Relaxed structures from a DFT study of C on In's site at the I2 stacking fault on (0001) in InN (P63mc)

They can include metastable forms and reference structures, such as a clean host or a free molecule. Learned potentials proposed many of the starting structures, and made any amorphous part.

A guest at one site (CIn95N96, charge +1), relaxed in r2SCAN:
192
Lattice="10.6427 -6.1446 0 0 12.2892 0 -1.7738 -1.0241 22.9259" pbc="T T T"
N 0.055 0.032 1.996
N 5.334 -3.055 2.139
N 8.885 -3.06 2.139
N 3.547 0.03 2.053
N 1.8 3.056 2.053
N 5.346 3.086 2.15
N 8.891 3.084 2.129
N 0.021 6.147 2.139
N 7.116 6.158 2.129
N 1.792 9.225 2.139
N 7.113 0.009 2.15
N 3.564 6.155 2.15
In 8.908 -5.117 2.796
In 3.559 -2.02 2.814
In 7.111 -2.041 2.848
In 1.791 1.034 2.822
In 5.329 1.032 2.821
In 8.891 1.034 2.843
In 0.03 4.093 2.814
In 3.558 4.099 2.821
In 7.121 4.111 2.843
In 1.788 7.179 2.848
In 5.342 7.183 2.843
In 0.022 10.273 2.796
N 8.89 -5.121 4.968
N 3.555 -2.033 4.982
N 7.105 -2.044 5.01
N 1.781 1.028 4.981
N 5.323 1.024 4.987
N 8.88 1.029 5.006
N 0.017 4.095 4.982
N 3.548 4.097 4.987
N 7.105 4.102 5.005
N 1.782 7.175 5.01
N 5.331 7.175 5.006
N 0.009 10.259 4.968
In 5.324 -3.063 5.702
In 8.883 -3.073 5.69
In 0.01 0.005 5.704
In 3.553 0.006 5.706
In 7.101 0.008 5.703
In 1.782 3.074 5.706
In 5.326 3.075 5.693
In 8.885 3.081 5.695
In 0.009 6.143 5.702
In 3.557 6.146 5.703
In 7.111 6.154 5.695
In 1.78 9.229 5.69
N 5.318 -3.07 7.871
N 8.868 -3.072 7.861
N -0.001 -0.001 7.868
N 3.542 -0.001 7.871
N 7.092 0.004 7.872
N 1.77 3.068 7.871
N 5.316 3.069 7.861
N 8.872 3.071 7.864
N 0 6.141 7.871
N 3.549 6.14 7.872
N 7.095 6.148 7.864
N 1.773 9.216 7.861
In 8.866 -5.118 8.571
In 3.544 -2.051 8.576
In 7.093 -2.047 8.572
In 1.771 1.022 8.58
In 5.315 1.024 8.576
In 8.87 1.023 8.575
In -0.004 4.094 8.576
In 3.544 4.091 8.576
In 7.092 4.094 8.558
In 1.774 7.166 8.572
In 5.321 7.17 8.575
In 0 10.238 8.571
N 8.855 -5.124 10.746
N 7.077 4.086 10.734
N -0.01 10.231 10.746
N 3.534 -2.057 10.752
N 7.079 -2.049 10.752
N 1.76 1.016 10.755
N 5.301 1.017 10.753
N 8.863 1.014 10.756
N -0.014 4.089 10.752
N 3.531 4.082 10.753
N 1.765 7.156 10.752
N 5.31 7.168 10.756
In 7.081 2.038 11.446
In 5.305 5.113 11.446
In 8.85 5.11 11.435
In 7.086 -4.096 11.461
In 1.76 -1.034 11.456
In 5.302 -1.029 11.464
In 8.855 -1.036 11.466
In -0.015 2.041 11.456
In 3.529 2.037 11.472
In 1.76 5.107 11.464
In -0.005 8.185 11.462
In 3.53 8.187 11.466
N 7.086 -4.097 13.645
N 1.746 -1.032 13.633
N 5.284 -1.032 13.65
N -0.021 2.028 13.633
N 7.07 2.024 13.622
N 1.748 5.092 13.65
N 5.288 5.11 13.622
N 8.834 5.1 13.607
N -0.005 8.185 13.645
N 8.849 -1.055 13.653
N 3.516 2.03 13.66
N 3.51 8.191 13.653
In 5.299 -3.087 14.334
In -0.042 -0.025 14.311
In 7.072 -0.021 14.334
In 5.303 3.062 14.32
In 8.842 3.055 14.316
In -0.024 6.133 14.334
In 3.518 6.136 14.334
In 7.067 6.13 14.316
In 8.869 -3.103 14.372
In 3.506 -0.019 14.362
In 1.737 3.045 14.362
In 1.747 9.232 14.372
N 5.292 -3.093 16.507
N -0.087 -0.05 16.469
N 7.072 -0.049 16.51
N 8.835 3.036 16.471
N 5.307 3.064 16.492
N -0.032 6.129 16.507
N 3.493 6.149 16.51
N 7.047 6.133 16.471
N 8.907 -3.143 16.581
N 3.474 -0.023 16.561
N 1.717 3.02 16.561
N 1.732 9.286 16.581
In 7.069 -4.125 17.179
In 8.855 -1.071 17.202
In 5.279 -1.047 17.186
In 3.546 2.047 17.185
In 7.076 2.015 17.181
In 1.733 5.095 17.186
In 5.284 5.121 17.181
In 8.795 5.078 17.231
In -0.038 8.184 17.179
In 3.5 8.204 17.202
In 1.654 -0.949 17.283
In 0.005 1.907 17.283
N 7.079 -4.109 19.35
N 7.073 1.957 19.348
N 3.586 2.07 19.349
N 8.727 5.038 19.323
N 5.231 5.147 19.348
N -0.019 8.186 19.35
N 8.891 -1.157 19.379
N 5.256 -1.049 19.358
N 1.719 5.076 19.358
N 3.443 8.278 19.379
N 1.426 -0.6 19.601
N 0.194 1.535 19.601
In 7.092 -0.077 20.038
In 5.364 3.097 20.025
In 8.829 3.073 19.995
In 7.076 6.11 19.995
In 3.479 6.18 20.038
In 8.893 -3.231 20.079
In 5.294 -3.092 20.05
In 3.577 0.071 20.078
In 1.85 3.062 20.078
In -0.031 6.131 20.05
In 1.649 9.317 20.079
C 0.578 0.334 20.258
N 0.285 0.164 21.613
N 5.336 -3.063 22.211
N 8.894 -3.087 22.214
N 3.606 0.032 22.22
N 7.125 -0.005 22.203
N 1.831 3.107 22.22
N 5.361 3.095 22.195
N 8.903 3.071 22.176
N 0.015 6.152 22.211
N 3.558 6.173 22.203
N 7.11 6.175 22.176
N 1.774 9.246 22.214
In 8.867 5.119 22.736
In 1.814 -0.987 22.814
In 0.052 2.065 22.814
In 3.558 -4.074 22.904
In 7.101 -4.089 22.909
In 5.359 -1.022 22.919
In 7.119 2.049 22.89
In 3.601 2.079 22.923
In -1.749 5.119 22.904
In 5.334 5.14 22.89
In 1.794 5.152 22.919
In 0.01 8.194 22.909

A guest at one site (CIn95N96, charge +1), relaxed in r2SCAN:
192
Lattice="10.6427 -6.1446 0 0 12.2892 0 -1.7738 -1.0241 22.9259" pbc="T T T"
N 0.034 0.017 2.028
N 3.516 0.017 2.028
N 1.775 3.033 2.028
N 5.316 -3.071 2.129
N 8.866 -3.072 2.136
N 7.09 0.002 2.128
N 5.325 3.072 2.136
N 8.875 3.074 2.129
N 0.001 6.136 2.129
N 3.548 6.136 2.128
N 7.102 6.146 2.129
N 1.775 9.211 2.136
In 8.891 -5.129 2.801
In 3.544 -2.028 2.801
In 7.092 -2.047 2.834
In 1.775 1.023 2.83
In 5.301 1.015 2.801
In 8.869 1.022 2.831
In 0.018 4.079 2.801
In 3.531 4.08 2.801
In 7.099 4.097 2.835
In 1.775 7.162 2.834
In 5.321 7.167 2.831
In 0.006 10.261 2.801
N 8.879 -5.127 4.974
N 3.549 -2.039 4.975
N 7.096 -2.049 5
N 1.775 1.023 4.99
N 5.313 1.017 4.974
N 8.869 1.021 4.999
N 0.01 4.09 4.975
N 3.539 4.09 4.974
N 7.094 4.094 5.001
N 1.776 7.167 5
N 5.321 7.166 4.999
N 0.001 10.25 4.974
In 5.318 -3.072 5.693
In 8.875 -3.076 5.684
In 0.001 -0.001 5.702
In 3.549 -0.002 5.704
In 7.09 0.002 5.697
In 1.775 3.071 5.704
In 5.315 3.066 5.684
In 8.875 3.073 5.692
In 0.001 6.138 5.693
In 3.548 6.136 5.697
In 7.1 6.146 5.692
In 1.776 9.221 5.683
N 5.323 -3.075 7.865
N 8.871 -3.072 7.859
N 0.002 -0.001 7.87
N 3.55 -0.002 7.872
N 7.093 0.001 7.871
N 1.775 3.072 7.872
N 5.317 3.067 7.859
N 8.871 3.07 7.865
N 0 6.144 7.865
N 3.549 6.139 7.871
N 7.096 6.144 7.865
N 1.777 9.216 7.859
In 8.868 -5.119 8.567
In 3.551 -2.053 8.57
In 7.096 -2.05 8.571
In 1.776 1.023 8.573
In 5.322 1.025 8.581
In 8.87 1.023 8.574
In -0.001 4.098 8.57
In 3.55 4.093 8.581
In 7.092 4.092 8.561
In 1.774 7.168 8.571
In 5.323 7.167 8.574
In 0.003 10.236 8.567
N 8.867 -5.12 10.746
N 3.555 -2.054 10.749
N 0 4.102 10.749
N 7.089 4.091 10.743
N 0.001 10.236 10.746
N 7.094 -2.052 10.757
N 1.777 1.024 10.751
N 5.321 1.026 10.763
N 8.872 1.022 10.759
N 3.551 4.092 10.763
N 1.772 7.166 10.757
N 5.323 7.169 10.759
In 1.78 -1.03 11.441
In 0 2.053 11.441
In 8.864 5.115 11.436
In 7.098 -4.099 11.47
In 5.321 -1.024 11.465
In 8.867 -1.028 11.465
In 3.545 2.045 11.475
In 7.1 2.048 11.465
In 1.775 5.117 11.465
In 5.325 5.121 11.465
In 0.001 8.194 11.47
In 3.545 8.19 11.465
N 1.779 -1.029 13.617
N 0 2.052 13.617
N 8.864 5.116 13.613
N 7.103 -4.103 13.662
N 5.314 -1.019 13.654
N 8.866 -1.037 13.654
N 3.54 2.042 13.666
N 7.106 2.05 13.654
N 1.776 5.108 13.654
N 5.33 5.126 13.654
N 0 8.2 13.662
N 3.537 8.194 13.654
In 5.32 -3.074 14.335
In 0 -0.002 14.274
In 7.095 -0.002 14.348
In 5.323 3.071 14.336
In 0 6.141 14.335
In 3.548 6.142 14.348
In 8.886 -3.086 14.361
In 3.529 -0.012 14.362
In 1.756 3.058 14.362
In 8.871 3.092 14.36
In 7.115 6.134 14.36
In 1.772 9.235 14.361
N 0 -0.002 16.418
N 5.315 -3.071 16.51
N 7.095 -0.002 16.532
N 5.328 3.074 16.51
N 0 6.135 16.51
N 3.548 6.142 16.532
N 8.91 -3.112 16.556
N 3.495 -0.019 16.557
N 1.732 3.033 16.557
N 8.881 3.125 16.556
N 7.149 6.125 16.556
N 1.762 9.269 16.556
In 7.088 -4.094 17.185
In 5.299 -1.02 17.203
In 8.875 -1.049 17.203
In 3.556 2.051 17.185
In 7.112 2.062 17.203
In 1.768 5.096 17.203
In 5.344 5.125 17.203
In 0 8.182 17.185
In 3.531 8.207 17.203
In 1.682 -0.973 17.28
In 0 1.94 17.28
In 8.961 5.171 17.281
N 7.07 -4.084 19.347
N 3.574 2.061 19.347
N 0 8.161 19.347
N 8.881 -1.12 19.376
N 5.234 -0.989 19.376
N 7.171 2.104 19.376
N 1.762 5.024 19.376
N 5.41 5.155 19.376
N 3.472 8.248 19.376
N -1.292 -0.748 19.536
N 1.293 -0.748 19.536
N 0 1.49 19.536
In 5.292 -3.057 20.049
In 7.095 -0.002 20.036
In 5.351 3.087 20.049
In 0 6.109 20.049
In 3.548 6.142 20.036
In 8.893 -3.204 20.054
C 0 -0.002 20.057
In 3.423 0.042 20.054
In 1.75 2.94 20.054
In 8.97 3.156 20.054
In 7.22 6.187 20.054
In 1.674 9.3 20.054
N 0 -0.002 21.635
N 5.314 -3.07 22.206
N 8.868 -3.092 22.198
N 3.533 0.008 22.198
N 7.096 -0.002 22.196
N 1.775 3.052 22.198
N 5.33 3.075 22.207
N 8.886 3.078 22.198
N 0 6.134 22.206
N 3.548 6.143 22.196
N 7.111 6.153 22.198
N 1.758 9.223 22.198
In -1.718 -0.994 22.769
In 1.72 -0.994 22.769
In 0 1.983 22.769
In 7.082 -4.09 22.908
In 5.311 -1.019 22.891
In 8.869 -1.038 22.891
In 3.561 2.054 22.907
In 7.107 2.052 22.891
In 1.775 5.106 22.89
In 5.332 5.125 22.891
In 0.001 8.176 22.908
In 3.537 8.196 22.891

A guest at one site (CIn95N96, charge +1), relaxed in r2SCAN:
192
Lattice="10.6427 -6.1446 0 0 12.2892 0 -1.7738 -1.0241 22.9259" pbc="T T T"
In 8.98 -3.159 -0.001
In 5.353 -3.09 -0.002
In 3.416 -0.051 0
In 1.662 2.986 -0.001
In 5.289 3.055 -0.002
In 8.889 3.214 -0.001
In 7.227 6.093 -0.001
In 0 6.183 -0.002
In 1.753 9.358 -0.001
N 8.875 -3.099 2.135
N 3.52 0.01 2.135
N 7.095 0.001 2.133
N 1.768 3.046 2.135
N 8.89 3.092 2.135
N 3.547 6.146 2.133
N 7.122 6.155 2.135
N 1.753 9.237 2.135
N 5.316 -3.068 2.151
N 5.327 3.077 2.151
N 0 6.139 2.151
N 0 0.001 2.276
In 7.106 -2.054 2.834
In 5.309 1.02 2.834
In 8.87 1.038 2.834
In 3.537 4.09 2.834
In 1.773 7.183 2.834
In 5.333 7.164 2.834
In 8.916 -5.147 2.879
In 3.54 -2.043 2.856
In 1.726 0.998 2.879
In 0 4.088 2.856
In 7.103 4.102 2.856
In 0 10.297 2.879
N 3.548 -2.048 5.013
N 7.099 -2.045 4.998
N 5.32 1.02 4.998
N 8.865 1.028 4.998
N 0 4.098 5.013
N 3.543 4.099 4.998
N 7.094 4.097 5.013
N 1.777 7.172 4.998
N 5.322 7.165 4.998
N 8.852 -5.11 5.056
N 1.791 1.035 5.056
N 0 10.222 5.056
In 5.327 -3.075 5.702
In 8.866 -3.067 5.726
In 0 0.001 5.699
In 3.552 0.001 5.726
In 7.095 0.001 5.702
In 1.776 3.077 5.726
In 5.315 3.07 5.702
In 8.867 3.069 5.725
In 3.548 6.145 5.702
In 7.09 6.146 5.725
In 0 6.152 5.702
In 1.776 9.213 5.726
N 5.325 -3.073 7.872
N 8.869 -3.064 7.892
N 0 0.001 7.879
N 3.552 -0.004 7.892
N 7.095 0.002 7.872
N 1.773 3.079 7.892
N 5.318 3.071 7.872
N 8.863 3.07 7.891
N 0.001 6.149 7.872
N 3.549 6.144 7.872
N 7.089 6.142 7.891
N 1.78 9.214 7.892
In 8.87 -5.12 8.571
In 3.553 -2.052 8.583
In 7.093 -2.043 8.58
In 1.772 1.024 8.573
In 5.323 1.025 8.58
In 8.868 1.022 8.58
In -0.001 4.104 8.583
In 3.549 4.098 8.58
In 7.09 4.094 8.582
In 1.776 7.166 8.58
In 5.318 7.17 8.58
In 0 10.243 8.572
N 8.868 -5.118 10.753
N 3.552 -2.051 10.76
N 7.094 -2.042 10.757
N 1.774 1.025 10.755
N 5.319 1.025 10.757
N 8.869 1.023 10.758
N -0.001 4.103 10.76
N 3.546 4.095 10.757
N 7.093 4.096 10.759
N 1.778 7.166 10.757
N 5.32 7.17 10.758
N 0.001 10.24 10.753
In 7.095 -4.091 11.449
In 1.776 -1.026 11.448
In -0.001 2.052 11.448
In 8.87 5.122 11.448
In 0.004 8.192 11.449
In 5.321 -1.022 11.461
In 8.868 -1.022 11.463
In 3.545 2.047 11.459
In 7.093 2.047 11.453
In 1.775 5.12 11.461
In 5.318 5.12 11.453
In 3.548 8.192 11.463
N 7.094 -4.087 13.63
N 1.781 -1.028 13.63
N 5.321 -1.023 13.642
N 8.868 -1.021 13.646
N 3.545 2.048 13.643
N 7.088 2.044 13.633
N 0 2.058 13.63
N 1.774 5.121 13.642
N 5.313 5.117 13.633
N 8.869 5.121 13.634
N 0.007 8.189 13.63
N 3.549 8.192 13.646
In 5.322 -3.069 14.335
In 8.869 -3.071 14.332
In 0.01 0.007 14.3
In 3.548 -0.001 14.335
In 7.092 0 14.337
In 1.772 3.075 14.335
In 5.32 3.072 14.332
In 8.869 3.061 14.301
In 0.002 6.145 14.335
In 3.545 6.143 14.337
In 7.085 6.152 14.301
In 1.773 9.218 14.332
N 5.325 -3.068 16.516
N 8.868 -3.072 16.515
N 0.015 0.01 16.474
N 3.547 -0.004 16.515
N 7.09 0.003 16.517
N 1.769 3.076 16.515
N 5.321 3.073 16.515
N 8.869 3.055 16.475
N 0.004 6.147 16.516
N 3.546 6.141 16.517
N 7.079 6.155 16.475
N 1.773 9.218 16.515
In 8.869 5.122 17.069
In 7.095 -4.1 17.189
In 1.769 -1.021 17.189
In 5.321 -1.023 17.209
In 8.869 -1.019 17.191
In -0.001 2.044 17.189
In 3.543 2.047 17.191
In 7.099 2.052 17.189
In 1.773 5.121 17.209
In 5.325 5.124 17.189
In -0.004 8.196 17.189
In 3.551 8.192 17.191
N 8.869 5.122 19.214
N 7.104 -4.122 19.383
N 1.746 -1.017 19.383
N 5.321 -1.023 19.394
N 8.869 -1.013 19.367
N -0.009 2.023 19.383
N 3.539 2.045 19.368
N 7.113 2.071 19.383
N 1.773 5.122 19.394
N 5.349 5.127 19.383
N -0.019 8.215 19.383
N 3.555 8.189 19.368
In 8.869 -3.059 20.04
In -0.062 -0.034 19.994
In 5.311 3.068 20.04
In 8.869 3.145 19.994
In 7.157 6.11 19.994
In 1.784 9.212 20.04
In 5.333 -3.084 20.064
In 3.53 -0.003 20.064
In 7.1 0.018 20.063
In 1.761 3.061 20.064
In 3.564 6.142 20.063
In -0.005 6.163 20.064
N 5.403 -3.136 22.235
N 8.869 -3.042 22.202
N -0.545 -0.313 22.231
N 3.45 -0.037 22.235
N 7.111 0.105 22.235
N 1.692 3.008 22.235
N 5.296 3.059 22.202
N 8.869 3.702 22.23
N 7.64 5.831 22.23
N 3.645 6.108 22.235
N -0.016 6.249 22.235
N 1.798 9.204 22.202
C 8.869 5.122 22.32
In 5.321 -1.023 22.906
In 1.774 5.122 22.906

A guest at one site (CIn95N96, charge +1), relaxed in r2SCAN:
192
Lattice="10.6427 -6.1446 0 0 12.2892 0 -1.7738 -1.0241 22.9259" pbc="T T T"
In 8.994 -3.171 0.016
In 8.793 3.084 0.014
In 7.066 6.075 0.014
In 1.75 9.376 0.016
C 10.064 5.812 0.194
N 10.357 5.981 1.549
N 5.307 -3.081 2.148
N 3.533 -0.029 2.112
N 7.085 -0.027 2.139
N 1.74 3.075 2.112
N 5.282 3.051 2.132
N -0.015 6.138 2.148
N 3.518 6.151 2.139
N 8.869 -3.1 2.151
N 8.812 3.039 2.157
N 7.037 6.114 2.157
N 1.749 9.233 2.151
In 1.778 1.028 2.674
In 8.829 -5.156 2.75
In 3.542 -2.054 2.845
In 7.085 -2.069 2.84
In 5.309 1.006 2.826
In -0.009 4.096 2.845
In 3.524 4.097 2.826
In 1.75 7.172 2.84
In -0.052 10.226 2.75
In 8.849 0.994 2.855
In 7.042 4.067 2.86
In 5.284 7.168 2.855
N 8.87 -5.149 4.915
N 1.72 0.994 4.859
N -0.025 10.258 4.915
N 3.532 -2.059 5.001
N 7.084 -2.063 5.001
N 5.301 1.012 4.991
N 8.853 1.014 5.013
N -0.018 4.09 5.001
N 3.525 4.086 4.991
N 7.071 4.083 5.012
N 1.754 7.168 5.001
N 5.304 7.161 5.013
In 5.306 -3.078 5.71
In 8.858 -3.099 5.677
In -0.016 -0.008 5.684
In 3.509 -0.002 5.66
In 7.075 -0.012 5.706
In 1.752 3.042 5.66
In 5.295 3.058 5.705
In 8.859 3.071 5.684
In -0.014 6.136 5.71
In 3.526 6.135 5.706
In 7.088 6.138 5.684
In 1.744 9.222 5.677
N 8.863 -3.086 7.845
N -0.006 -0.002 7.843
N 3.528 0.003 7.831
N 1.765 3.055 7.831
N 1.758 9.22 7.845
N 5.314 -3.074 7.872
N 7.085 -0.005 7.869
N 5.311 3.067 7.867
N 8.867 3.073 7.85
N -0.006 6.14 7.872
N 3.538 6.14 7.869
N 7.094 6.145 7.85
In 8.864 -5.125 8.569
In 7.094 -2.055 8.568
In 3.535 -2.046 8.555
In 1.765 1.02 8.57
In 5.305 1.016 8.563
In 8.861 1.024 8.568
In -0.005 4.086 8.555
In 3.532 4.088 8.563
In 7.089 4.094 8.559
In 1.766 7.173 8.568
In 5.316 7.164 8.568
In -0.008 10.241 8.569
N 8.874 -5.119 10.738
N 3.553 -2.044 10.732
N 7.106 -2.047 10.742
N 1.776 1.026 10.74
N 5.32 1.022 10.738
N 8.87 1.029 10.742
N 0.005 4.101 10.732
N 3.544 4.098 10.738
N 7.096 4.098 10.734
N 1.779 7.179 10.742
N 5.325 7.169 10.742
N 0.003 10.247 10.738
In 7.1 -4.095 11.45
In 1.781 -1.024 11.448
In 0.003 2.056 11.448
In 7.093 2.05 11.448
In 5.321 5.12 11.448
In 8.869 5.121 11.448
In 0.002 8.198 11.45
In 5.33 -1.026 11.45
In 8.877 -1.019 11.455
In 3.552 2.052 11.452
In 1.776 5.13 11.45
In 3.555 8.199 11.455
N 7.109 -4.091 13.624
N 1.792 -1.021 13.623
N 5.343 -1.021 13.63
N 8.885 -1.013 13.636
N 0.011 2.064 13.623
N 3.565 2.059 13.63
N 7.105 2.058 13.627
N 1.787 5.139 13.63
N 5.334 5.126 13.627
N 8.881 5.129 13.623
N 0.011 8.204 13.624
N 3.564 8.203 13.636
In 5.343 -3.067 14.341
In 8.876 -3.064 14.336
In 0.018 0.011 14.311
In 3.567 0.007 14.322
In 7.111 0.015 14.339
In 1.788 3.088 14.322
In 5.338 3.083 14.344
In 8.881 3.081 14.326
In 0.014 6.162 14.341
In 3.567 6.152 14.339
In 7.107 6.153 14.326
In 1.784 9.221 14.336
N 5.36 -3.07 16.521
N 8.874 -3.064 16.513
N 0.034 0.021 16.476
N 3.582 0.01 16.492
N 7.121 0.029 16.518
N 1.798 3.099 16.492
N 5.352 3.091 16.526
N 8.888 3.093 16.499
N 0.02 6.178 16.521
N 3.585 6.154 16.518
N 7.122 6.152 16.499
N 1.783 9.219 16.513
In 7.122 -4.112 17.233
In 1.801 -1.008 17.178
In 5.352 -1.015 17.196
In 8.893 -1.012 17.195
In 0.026 2.065 17.178
In 3.565 2.059 17.181
In 7.131 2.076 17.224
In 1.796 5.144 17.196
In 5.362 5.139 17.224
In 8.91 5.145 17.171
In -0.001 8.225 17.233
In 3.569 8.209 17.195
N 1.822 -1.012 19.334
N 0.033 2.085 19.334
N 8.955 5.171 19.331
N 7.137 -4.165 19.442
N 5.376 -1.028 19.373
N 8.901 -1.008 19.369
N 3.562 2.058 19.353
N 7.151 2.101 19.423
N 5.394 5.144 19.423
N 1.797 5.171 19.373
N 3.577 8.214 19.369
N -0.039 8.265 19.442
In 8.906 -3.063 20.041
In 3.585 0.001 20.043
In 7.136 0.026 20.048
In 1.792 3.106 20.043
In 5.323 3.074 20.047
In 3.59 6.168 20.048
In 1.8 9.246 20.041
In 5.369 -3.083 20.064
In 0.074 0.044 20.092
In 8.863 3.215 20.145
In 7.215 6.07 20.145
In 0.013 6.193 20.064
N 5.426 -3.157 22.241
N 8.888 -3.064 22.212
N 3.638 -0.026 22.21
N 7.15 0.045 22.22
N 0.142 0.083 22.185
N 5.283 3.051 22.211
N 1.795 3.165 22.21
N 3.613 6.171 22.22
N -0.022 6.279 22.241
N 1.789 9.231 22.212
N 8.675 3.587 22.463
N 7.442 5.721 22.463
In 3.575 -4.076 22.913
In 5.39 -1.059 22.9
In 1.793 -0.988 22.856
In 0.039 2.048 22.856
In 3.505 2.025 22.887
In -1.743 5.135 22.913
In 1.777 5.199 22.9

A guest at one site (CIn95N96, charge +1), relaxed in r2SCAN:
192
Lattice="10.6427 -6.1446 0 0 12.2892 0 -1.7738 -1.0241 22.9259" pbc="T T T"
In 3.581 -0.073 0.014
In 1.653 2.971 0.016
In 8.897 3.229 0.016
In 1.854 9.225 0.014
C 0.582 -0.335 0.194
N 0.289 -0.166 1.55
N 5.365 -3.097 2.131
N 8.907 -3.072 2.112
N 7.13 0.004 2.139
N 5.34 3.061 2.148
N 0.02 6.135 2.148
N 3.563 6.114 2.139
N 7.116 6.113 2.112
N 3.611 -0.034 2.156
N 1.778 3.042 2.151
N 8.899 3.085 2.151
N 1.836 9.18 2.157
In 8.871 -5.121 2.673
In 7.123 -2.051 2.826
In 1.819 0.985 2.75
In 8.898 1.024 2.84
In 0.014 4.093 2.845
In 3.562 4.073 2.84
In 7.106 4.087 2.845
In 5.338 7.147 2.825
In 0.057 10.223 2.75
In 3.605 -2.081 2.86
In 5.363 1.02 2.855
In 1.799 7.136 2.855
N 8.929 -5.154 4.858
N 1.778 0.992 4.915
N 0.031 10.255 4.916
N 3.577 -2.064 5.012
N 7.122 -2.061 4.991
N 5.344 1.013 5.013
N 8.894 1.02 5.001
N 0.023 4.087 5.001
N 3.564 4.078 5.001
N 7.116 4.083 5.001
N 1.795 7.156 5.013
N 5.347 7.153 4.991
In 5.352 -3.089 5.705
In 8.895 -3.106 5.659
In 0.022 -0.012 5.685
In 3.56 -0.01 5.684
In 7.122 -0.012 5.706
In 1.79 3.042 5.677
In 5.341 3.063 5.709
In 8.904 3.074 5.676
In 0.019 6.133 5.71
In 3.573 6.129 5.706
In 7.139 6.14 5.658
In 1.79 9.212 5.685
N 8.881 -3.092 7.83
N 0.013 -0.006 7.844
N 1.785 3.054 7.846
N 8.892 3.072 7.844
N 7.12 6.145 7.829
N 5.337 -3.079 7.867
N 3.554 -0.003 7.851
N 7.11 -0.006 7.87
N 5.335 3.068 7.871
N 0.012 6.136 7.871
N 3.563 6.136 7.869
N 1.782 9.214 7.851
In 8.883 -5.127 8.566
In 3.559 -2.053 8.561
In 7.115 -2.058 8.563
In 1.785 1.016 8.573
In 5.33 1.017 8.567
In 8.883 1.024 8.568
In 0.009 4.082 8.555
In 3.553 4.085 8.568
In 7.114 4.097 8.551
In 1.787 7.164 8.567
In 5.342 7.159 8.562
In 0.015 10.237 8.57
N 8.872 -5.121 10.736
N 3.553 -2.048 10.737
N 7.101 -2.046 10.738
N 1.775 1.021 10.744
N 5.319 1.025 10.741
N 8.873 1.028 10.742
N -0.003 4.094 10.732
N 3.542 4.092 10.742
N 7.099 4.099 10.727
N 1.777 7.168 10.742
N 5.327 7.166 10.737
N 0.005 10.242 10.74
In 7.098 -4.094 11.447
In 0.001 2.049 11.449
In 7.095 2.052 11.444
In 5.32 5.116 11.442
In 8.87 5.12 11.446
In 3.551 8.193 11.448
In 1.779 -1.027 11.455
In 5.325 -1.022 11.45
In 8.871 -1.02 11.454
In 3.546 2.047 11.46
In 1.768 5.119 11.45
In 0.004 8.194 11.454
N 7.089 -4.084 13.622
N 1.765 -1.021 13.631
N 5.313 -1.009 13.63
N 8.859 -1.015 13.636
N -0.009 2.052 13.624
N 3.535 2.053 13.64
N 7.088 2.057 13.62
N 1.755 5.121 13.63
N 5.307 5.12 13.619
N 8.86 5.126 13.622
N -0.006 8.201 13.63
N 3.535 8.201 13.627
In 5.311 -3.061 14.321
In 8.866 -3.066 14.335
In -0.01 0.006 14.327
In 3.533 0.003 14.342
In 7.086 0.015 14.338
In 1.756 3.075 14.341
In 5.316 3.073 14.335
In 8.859 3.078 14.326
In 3.532 6.148 14.319
In -0.011 6.157 14.341
In 7.08 6.153 14.31
In 1.762 9.224 14.344
N 8.867 -3.066 16.512
N 5.301 -3.049 16.491
N -0.023 0.005 16.499
N 3.515 0.006 16.52
N 7.079 0.031 16.519
N 1.739 3.071 16.521
N 5.316 3.071 16.512
N 8.853 3.091 16.499
N -0.022 6.171 16.519
N 3.517 6.151 16.49
N 7.065 6.162 16.475
N 1.748 9.232 16.526
In 7.073 -4.082 17.177
In 1.737 -1.008 17.224
In 5.304 -1.004 17.196
In 8.849 -1.014 17.195
In -0.023 2.03 17.234
In 3.53 2.062 17.195
In 7.1 2.078 17.233
In 1.748 5.127 17.196
In 5.298 5.133 17.177
In 8.832 5.142 17.171
In -0.032 8.218 17.223
In 3.535 8.2 17.181
N 7.066 -4.062 19.334
N 5.278 5.13 19.333
N 8.787 5.168 19.331
N 1.705 -1.003 19.423
N 5.303 -0.977 19.373
N 8.841 -1.011 19.369
N -0.038 1.977 19.442
N 3.523 2.067 19.369
N 7.138 2.117 19.442
N 1.724 5.114 19.373
N -0.052 8.243 19.422
N 3.538 8.199 19.353
In 8.836 -3.065 20.041
In 5.307 -3.042 20.042
In 3.51 0.021 20.047
In 5.299 3.099 20.041
In 3.514 6.142 20.043
In -0.036 6.168 20.047
In 1.777 9.216 20.047
In -0.115 -0.077 20.145
In 7.086 0.045 20.064
In 1.731 3.058 20.064
In 8.879 3.212 20.145
In 7.026 6.185 20.092
N 8.854 -3.067 22.212
N 5.304 -2.983 22.21
N 3.486 0.023 22.219
N 7.122 0.132 22.241
N 1.674 2.984 22.241
N 5.31 3.083 22.212
N 3.462 6.116 22.21
N -0.05 6.187 22.219
N 6.957 6.225 22.184
N 1.817 9.193 22.211
N -0.344 -0.426 22.464
N -1.576 9.728 22.464
In 7.061 -4.099 22.857
In 8.843 -1.012 22.913
In 5.323 -0.949 22.899
In 3.525 2.066 22.912
In 1.71 5.083 22.9
In 5.307 5.153 22.857
In 3.595 8.166 22.887
